Relaxed structures: P-4m2 InGaSb2(100) [zincblende (110)] on P2/c MgWO4(010)

3 cells of InGaSb2(100) on 4 of MgWO4(010), with [010] along [100]; the film is strained by +4.9% and +2.4% in the plane and −1.8% along its normal. The learned potential PET-MAD placed the film on the substrate, for up to three pairs of terminations. DFT then relaxed up to 6 Å on each side of the interface, with the rest of the substrate held and the rest of the film rigid, and the same atoms of each slab alone.

The interface (15 Ga, 15 In, 32 Mg, 128 O, 30 Sb and 32 W atoms), relaxed in r2SCAN+rVV10:
252
Lattice="4.658 0 0 0.1501 19.63 0 0 0 57.6" pbc="T T F"
O 3.467 2.796 6.808
O 1.235 4.578 6.804
O 3.505 7.704 6.808
O 1.273 9.485 6.804
O 3.542 12.611 6.808
O 1.31 14.393 6.804
O 3.58 17.519 6.808
O 1.348 19.3 6.804
Mg 4.661 1.234 7.353
Mg 4.698 6.141 7.353
Mg 4.736 11.049 7.353
Mg 4.773 15.957 7.353
W 2.349 3.686 7.867
W 2.386 8.594 7.867
W 2.424 13.501 7.867
W 2.462 18.409 7.867
O 3.353 0.274 8.387
O 1.312 2.193 8.388
O 3.391 5.181 8.387
O 1.349 7.1 8.388
O 3.428 10.089 8.387
O 1.387 12.008 8.388
O 3.466 14.996 8.387
O 1.424 16.915 8.388
O 3.372 2.739 9.57
O 1.337 4.63 9.567
O 3.409 7.646 9.57
O 1.375 9.537 9.567
O 3.446 12.553 9.57
O 1.412 14.445 9.567
O 3.484 17.461 9.57
O 1.45 19.352 9.567
W 2.339 1.23 10.038
W 2.376 6.137 10.038
W 2.414 11.044 10.038
W 2.451 15.952 10.038
Mg 0.028 3.682 10.83
Mg 0.066 8.589 10.83
Mg 0.103 13.497 10.83
Mg 0.141 18.404 10.83
O 3.526 0.475 11.14
O 1.146 1.978 11.138
O 3.563 5.383 11.14
O 1.184 6.886 11.138
O 3.601 10.29 11.14
O 1.221 11.793 11.138
O 3.638 15.198 11.14
O 1.259 16.701 11.138
O 3.554 2.936 12.499
O 1.161 4.426 12.499
O 3.591 7.843 12.499
O 1.198 9.333 12.499
O 3.629 12.751 12.499
O 1.236 14.241 12.499
O 3.666 17.658 12.499
O 1.273 19.148 12.499
Mg 0.009 1.227 12.776
Mg 0.047 6.134 12.776
Mg 0.084 11.042 12.776
Mg 0.122 15.949 12.776
W 2.357 3.681 13.608
W 2.395 8.588 13.608
W 2.432 13.496 13.608
W 2.47 18.403 13.608
O 3.345 0.318 14.035
O 1.331 2.136 14.035
O 3.383 5.225 14.035
O 1.369 7.044 14.035
O 3.42 10.133 14.035
O 1.407 11.951 14.035
O 3.458 15.04 14.035
O 1.444 16.859 14.035
O 3.364 2.771 15.246
O 1.35 4.59 15.246
O 3.401 7.679 15.246
O 1.388 9.497 15.246
O 3.439 12.586 15.246
O 1.425 14.405 15.246
O 3.477 17.494 15.246
O 1.463 19.312 15.246
W 2.338 1.227 15.673
W 2.376 6.134 15.673
W 2.413 11.042 15.673
W 2.451 15.949 15.673
Mg 0.028 3.681 16.505
Mg 0.066 8.588 16.505
Mg 0.103 13.496 16.505
Mg 0.141 18.403 16.505
O 3.535 0.482 16.782
O 1.142 1.972 16.782
O 3.572 5.389 16.782
O 1.179 6.88 16.782
O 3.61 10.297 16.782
O 1.217 11.787 16.782
O 3.647 15.204 16.782
O 1.254 16.695 16.782
O 3.554 2.936 18.15
O 1.161 4.426 18.15
O 3.591 7.843 18.15
O 1.198 9.333 18.15
O 3.629 12.751 18.15
O 1.236 14.241 18.15
O 3.666 17.658 18.15
O 1.273 19.148 18.15
Mg 0.009 1.227 18.427
Mg 0.047 6.134 18.427
Mg 0.084 11.042 18.427
Mg 0.122 15.949 18.427
W 2.357 3.681 19.259
W 2.395 8.588 19.259
W 2.432 13.496 19.259
W 2.47 18.403 19.259
O 3.345 0.318 19.686
O 1.331 2.136 19.686
O 3.383 5.225 19.686
O 1.369 7.044 19.686
O 3.42 10.133 19.686
O 1.407 11.951 19.686
O 3.458 15.04 19.686
O 1.444 16.859 19.686
O 3.364 2.771 20.897
O 1.35 4.59 20.897
O 3.401 7.679 20.897
O 1.388 9.497 20.897
O 3.439 12.586 20.897
O 1.425 14.405 20.897
O 3.477 17.494 20.897
O 1.463 19.312 20.897
W 2.338 1.227 21.325
W 2.376 6.134 21.325
W 2.413 11.042 21.325
W 2.451 15.949 21.325
Mg 0.028 3.681 22.156
Mg 0.066 8.588 22.156
Mg 0.103 13.496 22.156
Mg 0.141 18.403 22.156
O 3.535 0.482 22.434
O 1.142 1.972 22.434
O 3.572 5.389 22.434
O 1.179 6.88 22.434
O 3.61 10.297 22.434
O 1.217 11.787 22.434
O 3.647 15.204 22.434
O 1.254 16.695 22.434
O 3.557 2.932 23.789
O 1.186 4.44 23.791
O 3.61 7.855 23.824
O 1.229 9.341 23.823
O 3.62 12.751 23.835
O 1.238 14.229 23.83
O 3.641 17.645 23.794
O 1.266 19.144 23.791
Mg 4.658 1.215 24.09
Mg 0.069 6.148 24.099
Mg 0.096 11.05 24.117
Mg 4.762 15.935 24.106
W 2.362 3.675 24.891
W 2.41 8.595 24.93
W 2.428 13.492 24.943
W 2.454 18.39 24.897
O 3.326 0.288 25.344
O 1.321 2.167 25.334
O 3.436 5.182 25.367
O 1.424 7.05 25.356
O 3.455 10.113 25.394
O 1.422 11.956 25.396
O 3.433 15.028 25.381
O 1.401 16.885 25.364
O 3.391 2.704 26.52
O 1.376 4.615 26.528
O 3.45 17.471 26.541
O 1.401 19.376 26.519
O 3.494 7.609 26.577
O 1.419 9.497 26.596
O 3.472 12.561 26.61
O 1.382 14.442 26.593
W 2.317 1.223 27.02
W 2.461 6.102 27.031
W 2.458 11.029 27.079
W 2.402 15.966 27.066
Mg 0.041 3.671 27.554
Mg 4.778 18.402 27.589
Mg 0.101 8.579 27.717
Mg 0.104 13.516 27.748
O 3.404 0.317 28.096
O 1.223 2.127 28.094
O 1.306 6.954 28.065
O 3.543 15.14 28.129
O 3.507 5.197 28.18
O 3.567 10.176 28.181
O 1.316 11.863 28.154
O 1.306 16.864 28.151
Sb 0.242 0.535 30.829
Sb 0.132 7.247 30.812
Sb 0.297 13.51 30.827
In 2.474 5.718 31.274
In 2.617 12.018 31.348
In 2.716 18.735 31.492
Sb 2.541 3.445 32.974
Sb 2.608 16.419 33.04
Ga 0.221 1.945 33.073
Sb 2.549 9.884 33.136
Ga 0.263 14.961 33.06
Ga 0.205 8.431 33.168
In 2.555 5.201 35.237
In 2.64 18.299 35.233
Sb 0.169 0.393 35.277
Sb 0.229 6.882 35.328
In 2.593 11.782 35.269
Sb 0.27 13.46 35.287
Ga 0.183 1.954 37.454
Sb 2.522 3.431 37.455
Ga 0.234 8.497 37.454
Sb 2.572 9.974 37.455
Ga 0.284 15.041 37.454
Sb 2.622 16.518 37.455
Sb 0.173 0.382 39.635
In 2.545 5.237 39.637
Sb 0.223 6.925 39.635
In 2.595 11.781 39.637
Sb 0.273 13.469 39.635
In 2.645 18.324 39.637
Ga 0.183 1.954 41.817
Sb 2.522 3.431 41.818
Ga 0.234 8.497 41.817
Sb 2.572 9.974 41.818
Ga 0.284 15.041 41.817
Sb 2.622 16.518 41.818
Sb 0.173 0.382 43.998
In 2.545 5.237 44
Sb 0.223 6.925 43.998
In 2.595 11.781 44
Sb 0.273 13.469 43.998
In 2.645 18.324 44
Ga 0.183 1.954 46.18
Sb 2.522 3.431 46.181
Ga 0.234 8.497 46.18
Sb 2.572 9.974 46.181
Ga 0.284 15.041 46.18
Sb 2.622 16.518 46.181
Sb 0.177 0.315 48.312
Sb 0.227 6.858 48.312
Sb 0.277 13.402 48.312
In 2.55 5.179 48.448
In 2.6 11.723 48.448
In 2.65 18.266 48.448
Ga 0.187 2.383 49.963
Ga 0.237 8.927 49.963
Ga 0.287 15.47 49.963
Sb 2.523 3.54 50.787
Sb 2.573 10.084 50.787
Sb 2.623 16.627 50.787

The strained slab of P-4m2 InGaSb2(100) [zincblende (110)] alone (15 Ga, 15 In and 30 Sb atoms), relaxed in r2SCAN+rVV10:
60
Lattice="4.658 0 0 0.1501 19.63 0 0 0 33.6" pbc="T T F"
Sb 0.178 0.562 6.789
Sb 0.228 7.105 6.789
Sb 0.278 13.649 6.788
In 2.555 5.674 7.5
In 2.605 12.217 7.498
In 2.655 18.76 7.499
Ga 0.194 1.901 9.091
Sb 2.529 3.377 9.093
Ga 0.244 8.445 9.091
Sb 2.579 9.921 9.092
Ga 0.294 14.987 9.09
Sb 2.629 16.464 9.092
Sb 0.181 0.375 11.309
In 2.555 5.219 11.291
Sb 0.231 6.918 11.309
In 2.604 11.763 11.291
Sb 0.281 13.462 11.309
In 2.655 18.306 11.291
Ga 0.19 1.943 13.483
Sb 2.528 3.42 13.484
Ga 0.24 8.486 13.483
Sb 2.578 9.963 13.484
Ga 0.29 15.029 13.483
Sb 2.628 16.506 13.484
Sb 0.179 0.371 15.664
In 2.551 5.226 15.665
Sb 0.229 6.914 15.664
In 2.601 11.769 15.665
Sb 0.279 13.457 15.664
In 2.651 18.313 15.665
Ga 0.19 1.943 17.846
Sb 2.528 3.42 17.847
Ga 0.24 8.486 17.846
Sb 2.578 9.963 17.847
Ga 0.29 15.029 17.846
Sb 2.628 16.506 17.847
Sb 0.179 0.371 20.027
In 2.551 5.226 20.028
Sb 0.229 6.914 20.027
In 2.601 11.769 20.028
Sb 0.279 13.457 20.027
In 2.651 18.313 20.028
Ga 0.19 1.943 22.209
Sb 2.528 3.42 22.21
Ga 0.24 8.486 22.209
Sb 2.578 9.963 22.21
Ga 0.29 15.029 22.209
Sb 2.628 16.506 22.21
Sb 0.183 0.304 24.341
Sb 0.233 6.847 24.341
Sb 0.283 13.391 24.341
In 2.556 5.168 24.476
In 2.606 11.711 24.476
In 2.656 18.255 24.476
Ga 0.193 2.372 25.991
Ga 0.243 8.915 25.991
Ga 0.293 15.459 25.991
Sb 2.529 3.529 26.816
Sb 2.579 10.072 26.816
Sb 2.629 16.616 26.816

The interface (15 Ga, 15 In, 32 Mg, 128 O, 30 Sb and 32 W atoms), relaxed in r2SCAN+rVV10:
252
Lattice="4.658 0 0 0.1501 19.63 0 0 0 57.6" pbc="T T F"
O 3.467 2.796 6.805
O 1.235 4.578 6.801
O 3.505 7.704 6.805
O 1.273 9.485 6.801
O 3.542 12.611 6.805
O 1.31 14.393 6.801
O 3.58 17.519 6.805
O 1.348 19.3 6.801
Mg 4.661 1.234 7.35
Mg 4.698 6.141 7.35
Mg 4.736 11.049 7.35
Mg 4.773 15.957 7.35
W 2.349 3.686 7.863
W 2.386 8.594 7.863
W 2.424 13.501 7.863
W 2.462 18.409 7.863
O 3.353 0.274 8.383
O 1.312 2.193 8.385
O 3.391 5.181 8.383
O 1.349 7.1 8.385
O 3.428 10.089 8.383
O 1.387 12.008 8.385
O 3.466 14.996 8.383
O 1.424 16.915 8.385
O 3.372 2.739 9.567
O 1.337 4.63 9.564
O 3.409 7.646 9.567
O 1.375 9.537 9.564
O 3.446 12.553 9.567
O 1.412 14.445 9.564
O 3.484 17.461 9.567
O 1.45 19.352 9.564
W 2.339 1.23 10.035
W 2.376 6.137 10.035
W 2.414 11.044 10.035
W 2.451 15.952 10.035
Mg 0.028 3.682 10.826
Mg 0.066 8.589 10.826
Mg 0.103 13.497 10.826
Mg 0.141 18.404 10.826
O 3.526 0.475 11.137
O 1.146 1.978 11.135
O 3.563 5.383 11.137
O 1.184 6.886 11.135
O 3.601 10.29 11.137
O 1.221 11.793 11.135
O 3.638 15.198 11.137
O 1.259 16.701 11.135
O 3.554 2.936 12.496
O 1.161 4.426 12.496
O 3.591 7.843 12.496
O 1.198 9.333 12.496
O 3.629 12.751 12.496
O 1.236 14.241 12.496
O 3.666 17.658 12.496
O 1.273 19.148 12.496
Mg 0.009 1.227 12.773
Mg 0.047 6.134 12.773
Mg 0.084 11.042 12.773
Mg 0.122 15.949 12.773
W 2.357 3.681 13.605
W 2.395 8.588 13.605
W 2.432 13.496 13.605
W 2.47 18.403 13.605
O 3.345 0.318 14.032
O 1.331 2.136 14.032
O 3.383 5.225 14.032
O 1.369 7.044 14.032
O 3.42 10.133 14.032
O 1.407 11.951 14.032
O 3.458 15.04 14.032
O 1.444 16.859 14.032
O 3.364 2.771 15.243
O 1.35 4.59 15.243
O 3.401 7.679 15.243
O 1.388 9.497 15.243
O 3.439 12.586 15.243
O 1.425 14.405 15.243
O 3.477 17.494 15.243
O 1.463 19.312 15.243
W 2.338 1.227 15.67
W 2.376 6.134 15.67
W 2.413 11.042 15.67
W 2.451 15.949 15.67
Mg 0.028 3.681 16.502
Mg 0.066 8.588 16.502
Mg 0.103 13.496 16.502
Mg 0.141 18.403 16.502
O 3.535 0.482 16.779
O 1.142 1.972 16.779
O 3.572 5.389 16.779
O 1.179 6.88 16.779
O 3.61 10.297 16.779
O 1.217 11.787 16.779
O 3.647 15.204 16.779
O 1.254 16.695 16.779
O 3.554 2.936 18.147
O 1.161 4.426 18.147
O 3.591 7.843 18.147
O 1.198 9.333 18.147
O 3.629 12.751 18.147
O 1.236 14.241 18.147
O 3.666 17.658 18.147
O 1.273 19.148 18.147
Mg 0.009 1.227 18.424
Mg 0.047 6.134 18.424
Mg 0.084 11.042 18.424
Mg 0.122 15.949 18.424
W 2.357 3.681 19.256
W 2.395 8.588 19.256
W 2.432 13.496 19.256
W 2.47 18.403 19.256
O 3.345 0.318 19.683
O 1.331 2.136 19.683
O 3.383 5.225 19.683
O 1.369 7.044 19.683
O 3.42 10.133 19.683
O 1.407 11.951 19.683
O 3.458 15.04 19.683
O 1.444 16.859 19.683
O 3.364 2.771 20.894
O 1.35 4.59 20.894
O 3.401 7.679 20.894
O 1.388 9.497 20.894
O 3.439 12.586 20.894
O 1.425 14.405 20.894
O 3.477 17.494 20.894
O 1.463 19.312 20.894
W 2.338 1.227 21.321
W 2.376 6.134 21.321
W 2.413 11.042 21.321
W 2.451 15.949 21.321
Mg 0.028 3.681 22.153
Mg 0.066 8.588 22.153
Mg 0.103 13.496 22.153
Mg 0.141 18.403 22.153
O 3.535 0.482 22.431
O 1.142 1.972 22.431
O 3.572 5.389 22.431
O 1.179 6.88 22.431
O 3.61 10.297 22.431
O 1.217 11.787 22.431
O 3.647 15.204 22.431
O 1.254 16.695 22.431
O 3.526 2.925 23.794
O 1.148 4.421 23.791
O 3.584 7.836 23.786
O 1.214 9.346 23.788
O 3.642 12.76 23.81
O 1.263 14.249 23.814
O 3.657 17.661 23.825
O 1.275 19.139 23.824
Mg 4.649 1.215 24.103
Mg 4.692 6.123 24.09
Mg 0.105 11.057 24.096
Mg 0.135 15.96 24.11
W 2.34 3.672 24.896
W 2.398 8.589 24.888
W 2.45 13.506 24.918
W 2.467 18.403 24.935
O 3.35 5.204 25.341
O 1.341 7.085 25.342
O 3.32 0.309 25.376
O 1.287 2.163 25.363
O 3.462 10.093 25.35
O 1.451 11.967 25.359
O 3.491 15.022 25.378
O 1.46 16.867 25.388
O 3.33 2.757 26.543
O 1.272 4.657 26.521
O 3.404 7.623 26.521
O 1.403 9.543 26.529
O 3.528 12.523 26.551
O 1.454 14.416 26.58
O 3.51 17.468 26.594
O 1.418 19.35 26.589
W 2.327 6.141 27.021
W 2.483 11.026 27.029
W 2.284 1.247 27.061
W 2.493 15.941 27.072
Mg 0.073 8.579 27.537
Mg 4.654 3.685 27.604
Mg 0.136 13.486 27.679
Mg 4.791 18.42 27.731
O 3.429 0.42 28.123
O 1.183 2.135 28.147
O 3.429 5.242 28.083
O 1.239 7.036 28.113
O 3.566 10.124 28.131
O 1.371 11.902 28.098
O 1.359 16.782 28.146
O 3.608 15.077 28.159
Sb 0.128 5.238 30.849
Sb 4.514 11.979 30.767
Sb 4.734 18.27 30.82
Ga 2.193 10.773 31.504
Ga 2.395 17.081 31.544
Ga 2.446 4.114 31.676
In 4.618 0.357 33.102
In 4.664 6.984 33.1
Sb 2.319 8.685 33.186
In 4.675 13.467 33.177
Sb 2.305 2.012 33.273
Sb 2.36 15.127 33.32
Ga 2.283 3.683 35.409
Sb 4.615 5.199 35.353
Ga 2.35 10.221 35.413
Sb 4.685 11.7 35.398
Ga 2.393 16.788 35.439
Sb 4.734 18.26 35.374
In 4.602 0.417 37.587
Sb 2.28 2.105 37.586
In 4.652 6.96 37.587
Sb 2.33 8.648 37.586
In 4.702 13.503 37.587
Sb 2.38 15.191 37.586
Ga 2.291 3.676 39.768
Sb 4.629 5.154 39.769
Ga 2.341 10.22 39.768
Sb 4.679 11.697 39.769
Ga 2.391 16.763 39.768
Sb 4.729 18.24 39.769
Sb 2.28 2.105 41.949
Sb 2.33 8.648 41.949
Sb 2.38 15.191 41.949
In 4.602 0.417 41.95
In 4.652 6.96 41.95
In 4.702 13.503 41.95
Ga 2.291 3.676 44.131
Sb 4.629 5.154 44.132
Ga 2.341 10.22 44.131
Sb 4.679 11.697 44.132
Ga 2.391 16.763 44.131
Sb 4.729 18.24 44.132
In 4.602 0.417 46.313
Sb 2.28 2.105 46.312
In 4.652 6.96 46.313
Sb 2.33 8.648 46.312
In 4.702 13.503 46.313
Sb 2.38 15.191 46.312
Ga 2.293 3.644 48.532
Sb 4.631 5.099 48.494
Ga 2.343 10.187 48.532
Sb 4.681 11.642 48.494
Ga 2.393 16.731 48.532
Sb 4.731 18.186 48.494
In 4.599 0.866 50.086
In 4.649 7.409 50.086
In 4.699 13.952 50.086
Sb 2.274 2.274 50.824
Sb 2.324 8.818 50.824
Sb 2.374 15.361 50.824

The strained slab of P-4m2 InGaSb2(100) [zincblende (110)] alone (15 Ga, 15 In and 30 Sb atoms), relaxed in r2SCAN+rVV10:
60
Lattice="4.658 0 0 0.1501 19.63 0 0 0 33.6" pbc="T T F"
Sb 4.625 5.293 6.776
Sb 4.675 11.836 6.776
Sb 4.725 18.38 6.776
Ga 2.29 4.137 7.609
Ga 2.34 10.68 7.609
Ga 2.39 17.224 7.609
In 4.604 0.396 9.111
In 4.654 6.939 9.111
In 4.704 13.482 9.111
Sb 2.28 2.075 9.271
Sb 2.33 8.619 9.271
Sb 2.38 15.162 9.271
Ga 2.288 3.698 11.421
Sb 4.627 5.187 11.377
Ga 2.338 10.242 11.42
Sb 4.677 11.73 11.377
Ga 2.388 16.785 11.421
Sb 4.727 18.273 11.377
In 4.595 0.422 13.587
Sb 2.273 2.11 13.586
In 4.645 6.965 13.587
Sb 2.324 8.653 13.586
In 4.695 13.508 13.587
Sb 2.373 15.196 13.586
Ga 2.284 3.682 15.768
Sb 4.622 5.159 15.768
Ga 2.334 10.225 15.768
Sb 4.673 11.702 15.768
Ga 2.384 16.768 15.768
Sb 4.723 18.245 15.768
Sb 2.273 2.11 17.949
Sb 2.324 8.653 17.949
Sb 2.373 15.196 17.949
In 4.595 0.422 17.95
In 4.645 6.965 17.95
In 4.695 13.508 17.95
Ga 2.284 3.682 20.131
Sb 4.622 5.159 20.132
Ga 2.334 10.225 20.131
Sb 4.673 11.702 20.132
Ga 2.384 16.768 20.131
Sb 4.723 18.245 20.132
In 4.595 0.422 22.313
Sb 2.273 2.11 22.312
In 4.645 6.965 22.313
Sb 2.324 8.653 22.312
In 4.695 13.508 22.313
Sb 2.373 15.196 22.312
Ga 2.287 3.649 24.532
Sb 4.624 5.104 24.494
Ga 2.337 10.192 24.532
Sb 4.674 11.647 24.494
Ga 2.387 16.736 24.532
Sb 4.724 18.191 24.494
In 4.592 0.871 26.086
In 4.642 7.414 26.086
In 4.692 13.957 26.086
Sb 2.267 2.28 26.824
Sb 2.317 8.823 26.824
Sb 2.368 15.366 26.824
